Relaxed structures: P4/mmm FePt(001) on Cmce Ba2PdF6(100)

5 cells of FePt(001) on 1 of Ba2PdF6(100), with [2-10] along [001]; the film is strained by +0.7% and +0.7% in the plane and −0.8% along its normal. The learned potential PET-MAD placed the film on the substrate, for up to three pairs of terminations. DFT then relaxed up to 6 Å on each side of the interface, with the rest of the substrate held and the rest of the film rigid, and the same atoms of each slab alone.

The interface (12 Ba, 36 F, 20 Fe, 6 Pd and 20 Pt atoms), relaxed in r2SCAN+rVV10:
94
Lattice="6.1398 0 0 0 6.141 0 0 0 53.76" pbc="T T F"
F 1.495 1.486 7.022
F 4.655 4.646 7.027
Ba 0.005 3.067 8.245
Ba 3.072 6.137 8.244
F 5.14 1 9.591
F 2.086 2.078 9.648
F 1.003 5.144 9.586
F 4.071 4.059 9.655
Pd 0.001 0 11
Pd 3.074 3.067 11.029
F 5.154 0.982 12.414
F 2.084 2.089 12.414
F 4.056 4.052 12.414
F 0.986 5.159 12.414
Ba 3.07 0 13.744
Ba 0 3.071 13.744
F 1.535 1.502 15.273
F 4.605 1.568 15.273
F 1.535 4.573 15.273
F 4.605 4.639 15.273
Ba 0 0 16.803
Ba 3.07 3.071 16.803
F 4.056 0.982 18.132
F 0.986 2.089 18.132
F 5.154 4.052 18.132
F 2.084 5.159 18.132
Pd 3.07 0 19.536
Pd 0 3.071 19.536
F 4.056 0.982 20.939
F 0.986 2.089 20.939
F 5.154 4.052 20.939
F 2.084 5.159 20.939
Ba 0 0 22.269
Ba 3.07 3.071 22.269
F 1.535 1.502 23.799
F 4.605 1.568 23.799
F 1.535 4.573 23.799
F 4.605 4.639 23.799
Ba 3.07 0 25.328
Ba 0 3.071 25.328
F 5.094 1.042 26.673
F 2.106 2.101 26.719
F 4.056 4.06 26.707
F 1.051 5.091 26.669
Pd 0.037 0.026 28.116
Pd 3.093 3.079 28.1
F 5.13 1.103 29.632
F 2.159 2.099 29.568
F 4.052 4.06 29.55
F 1.164 5.152 29.619
Ba 0.061 3.137 30.598
Ba 3.158 0.033 30.707
F 5.312 5.216 32.004
F 1.133 1.227 32.397
Fe 5.216 4.656 33.827
Fe 1.841 0.002 33.924
Fe 4.143 1.435 34.036
Fe 0.437 2.438 33.956
Fe 2.882 3.667 33.994
Pt 5.976 0.592 35.685
Pt 1.041 4.313 35.68
Pt 3.53 5.536 35.719
Pt 2.28 1.846 35.768
Pt 4.754 3.084 35.85
Fe 4.142 1.198 37.599
Fe 0.47 2.449 37.59
Fe 2.868 3.714 37.591
Fe 5.378 4.948 37.602
Fe 1.672 6.131 37.576
Pt 5.978 0.618 39.425
Pt 2.294 1.846 39.425
Pt 4.75 3.074 39.425
Pt 1.066 4.303 39.425
Pt 3.522 5.531 39.425
Fe 1.68 0.004 41.266
Fe 4.136 1.232 41.266
Fe 0.452 2.46 41.266
Fe 2.908 3.689 41.266
Fe 5.364 4.917 41.266
Pt 5.978 0.618 43.106
Pt 2.294 1.846 43.106
Pt 4.75 3.074 43.106
Pt 1.066 4.303 43.106
Pt 3.522 5.531 43.106
Fe 1.68 0.004 44.947
Fe 4.136 1.232 44.947
Fe 0.452 2.46 44.947
Fe 2.908 3.689 44.947
Fe 5.364 4.917 44.947
Pt 5.978 0.618 46.787
Pt 2.294 1.846 46.787
Pt 4.75 3.074 46.787
Pt 1.066 4.303 46.787
Pt 3.522 5.531 46.787

The slab of Cmce Ba2PdF6(100) alone (12 Ba, 36 F and 6 Pd atoms), relaxed in r2SCAN+rVV10:
54
Lattice="6.1398 0 0 0 6.141 0 0 0 38.4" pbc="T T F"
F 1.495 1.486 6.714
F 4.655 4.646 6.718
Ba 0.005 3.067 7.937
Ba 3.072 6.137 7.936
F 5.14 1 9.283
F 2.086 2.078 9.34
F 4.071 4.059 9.347
F 1.003 5.144 9.277
Pd 0.001 0 10.692
Pd 3.074 3.067 10.721
F 5.154 0.982 12.106
F 2.084 2.089 12.106
F 4.056 4.052 12.106
F 0.986 5.159 12.106
Ba 3.07 0 13.436
Ba 0 3.071 13.436
F 1.535 1.502 14.965
F 4.605 1.568 14.965
F 1.535 4.573 14.965
F 4.605 4.639 14.965
Ba 0 0 16.495
Ba 3.07 3.071 16.495
F 4.056 0.982 17.824
F 0.986 2.089 17.824
F 5.154 4.052 17.824
F 2.084 5.159 17.824
Pd 3.07 0 19.228
Pd 0 3.071 19.228
F 4.056 0.982 20.631
F 0.986 2.089 20.631
F 5.154 4.052 20.631
F 2.084 5.159 20.631
Ba 0 0 21.961
Ba 3.07 3.071 21.961
F 1.535 1.502 23.49
F 4.605 1.568 23.49
F 1.535 4.573 23.49
F 4.605 4.639 23.49
Ba 3.07 0 25.02
Ba 0 3.071 25.02
F 2.304 2.307 26.075
F 5.173 0.996 26.394
F 0.986 5.189 26.39
F 4.24 4.238 26.496
Pd 3.114 3.122 27.682
Pd 0.045 0.056 27.8
F 1.984 1.999 28.831
F 5.224 1.106 29.194
F 1.099 5.236 29.192
F 3.915 3.929 29.29
Ba 3.168 0.131 30.463
Ba 0.117 3.182 30.46
F 5.082 5.095 31.544
F 1.886 1.901 31.649

The strained slab of P4/mmm FePt(001) alone (20 Fe and 20 Pt atoms), relaxed in r2SCAN+rVV10:
40
Lattice="6.1398 0 0 0 6.141 0 0 0 25.92" pbc="T T F"
Fe 1.772 0.008 6.554
Fe 4.228 1.236 6.554
Fe 0.544 2.465 6.554
Fe 3 3.693 6.554
Fe 5.455 4.921 6.554
Pt 6.069 0.623 8.352
Pt 2.385 1.851 8.352
Pt 4.841 3.079 8.352
Pt 1.157 4.307 8.352
Pt 3.613 5.535 8.352
Fe 1.771 0.009 10.205
Fe 4.227 1.237 10.205
Fe 0.543 2.465 10.205
Fe 2.999 3.693 10.205
Fe 5.455 4.921 10.205
Pt 6.069 0.623 12.04
Pt 2.385 1.851 12.04
Pt 4.841 3.079 12.04
Pt 1.157 4.308 12.04
Pt 3.613 5.536 12.04
Fe 1.771 0.009 13.88
Fe 4.227 1.237 13.88
Fe 0.543 2.465 13.88
Fe 2.999 3.693 13.88
Fe 5.455 4.922 13.88
Pt 6.069 0.623 15.721
Pt 2.385 1.851 15.721
Pt 4.841 3.079 15.721
Pt 1.157 4.308 15.721
Pt 3.613 5.536 15.721
Fe 1.771 0.009 17.561
Fe 4.227 1.237 17.561
Fe 0.543 2.465 17.561
Fe 2.999 3.693 17.561
Fe 5.455 4.922 17.561
Pt 6.069 0.623 19.402
Pt 2.385 1.851 19.402
Pt 4.841 3.079 19.402
Pt 1.157 4.308 19.402
Pt 3.613 5.536 19.402

The interface (12 Ba, 36 F, 20 Fe, 6 Pd and 20 Pt atoms), relaxed in r2SCAN+rVV10:
94
Lattice="6.1398 0 0 0 6.141 0 0 0 53.76" pbc="T T F"
F 1.495 1.486 6.915
F 4.655 4.646 6.919
Ba 0.005 3.067 8.138
Ba 3.072 6.137 8.137
F 5.14 1 9.484
F 2.086 2.078 9.541
F 4.071 4.059 9.548
F 1.003 5.144 9.478
Pd 0.001 0 10.893
Pd 3.074 3.067 10.922
F 5.154 0.982 12.307
F 2.084 2.089 12.307
F 4.056 4.052 12.307
F 0.986 5.159 12.307
Ba 3.07 0 13.637
Ba 0 3.071 13.637
F 1.535 1.502 15.166
F 4.605 1.568 15.166
F 1.535 4.573 15.166
F 4.605 4.639 15.166
Ba 0 0 16.696
Ba 3.07 3.071 16.696
F 4.056 0.982 18.025
F 0.986 2.089 18.025
F 5.154 4.052 18.025
F 2.084 5.159 18.025
Pd 3.07 0 19.429
Pd 0 3.071 19.429
F 4.056 0.982 20.832
F 0.986 2.089 20.832
F 5.154 4.052 20.832
F 2.084 5.159 20.832
Ba 0 0 22.162
Ba 3.07 3.071 22.162
F 1.535 1.502 23.691
F 4.605 1.568 23.691
F 1.535 4.573 23.691
F 4.605 4.639 23.691
Ba 3.07 0 25.221
Ba 0 3.071 25.221
F 2.071 2.076 26.549
F 4.042 4.038 26.528
F 5.156 0.982 26.581
F 0.975 5.163 26.581
Pd 3.061 3.067 27.941
Pd 6.13 6.137 27.988
F 5.106 1.025 29.358
F 2.095 2.125 29.378
F 4.037 4.031 29.355
F 1 5.096 29.359
Ba 3.05 6.135 30.639
Ba 6.121 3.062 30.687
F 1.042 1.014 31.721
F 5.037 5.092 31.731
Pt 1.214 0.614 33.962
Pt 3.675 1.872 33.983
Pt 2.38 4.266 33.984
Pt 4.841 5.523 33.964
Pt 6.097 3.068 34.077
Fe 5.5 1.153 35.735
Fe 1.819 2.405 35.749
Fe 4.234 3.732 35.749
Fe 0.556 4.984 35.736
Fe 3.028 6.14 35.72
Pt 1.189 0.613 37.632
Pt 3.649 1.841 37.596
Pt 6.097 3.069 37.579
Pt 2.405 4.296 37.596
Pt 4.865 5.524 37.632
Fe 5.483 1.226 39.429
Fe 1.799 2.455 39.429
Fe 4.255 3.683 39.429
Fe 0.571 4.911 39.429
Fe 3.027 6.139 39.429
Pt 1.185 0.612 41.27
Pt 3.641 1.841 41.27
Pt 6.097 3.069 41.27
Pt 2.413 4.297 41.27
Pt 4.869 5.525 41.27
Fe 5.483 1.226 43.11
Fe 1.799 2.455 43.11
Fe 4.255 3.683 43.11
Fe 0.571 4.911 43.11
Fe 3.027 6.139 43.11
Pt 1.185 0.612 44.951
Pt 3.641 1.841 44.951
Pt 6.097 3.069 44.951
Pt 2.413 4.297 44.951
Pt 4.869 5.525 44.951
Fe 5.483 1.226 46.791
Fe 1.799 2.455 46.791
Fe 4.255 3.683 46.791
Fe 0.571 4.911 46.791
Fe 3.027 6.139 46.791

The strained slab of P4/mmm FePt(001) alone (20 Fe and 20 Pt atoms), relaxed in r2SCAN+rVV10:
40
Lattice="6.1398 0 0 0 6.141 0 0 0 25.92" pbc="T T F"
Pt 1.181 0.614 6.594
Pt 3.637 1.842 6.594
Pt 6.092 3.071 6.594
Pt 2.409 4.299 6.594
Pt 4.864 5.527 6.594
Fe 3.023 0 8.338
Fe 5.479 1.228 8.338
Fe 1.795 2.457 8.338
Fe 4.251 3.685 8.338
Fe 0.567 4.913 8.338
Pt 1.181 0.614 10.213
Pt 3.637 1.842 10.213
Pt 6.093 3.071 10.213
Pt 2.409 4.299 10.213
Pt 4.865 5.527 10.213
Fe 3.023 0 12.04
Fe 5.479 1.228 12.04
Fe 1.795 2.457 12.04
Fe 4.251 3.685 12.04
Fe 0.567 4.913 12.04
Pt 1.181 0.614 13.88
Pt 3.637 1.842 13.88
Pt 6.093 3.071 13.88
Pt 2.409 4.299 13.88
Pt 4.865 5.527 13.88
Fe 3.023 0 15.721
Fe 5.479 1.228 15.721
Fe 1.795 2.457 15.721
Fe 4.251 3.685 15.721
Fe 0.567 4.913 15.721
Pt 1.181 0.614 17.561
Pt 3.637 1.842 17.561
Pt 6.093 3.071 17.561
Pt 2.409 4.299 17.561
Pt 4.865 5.527 17.561
Fe 3.023 0 19.402
Fe 5.479 1.228 19.402
Fe 1.795 2.457 19.402
Fe 4.251 3.685 19.402
Fe 0.567 4.913 19.402
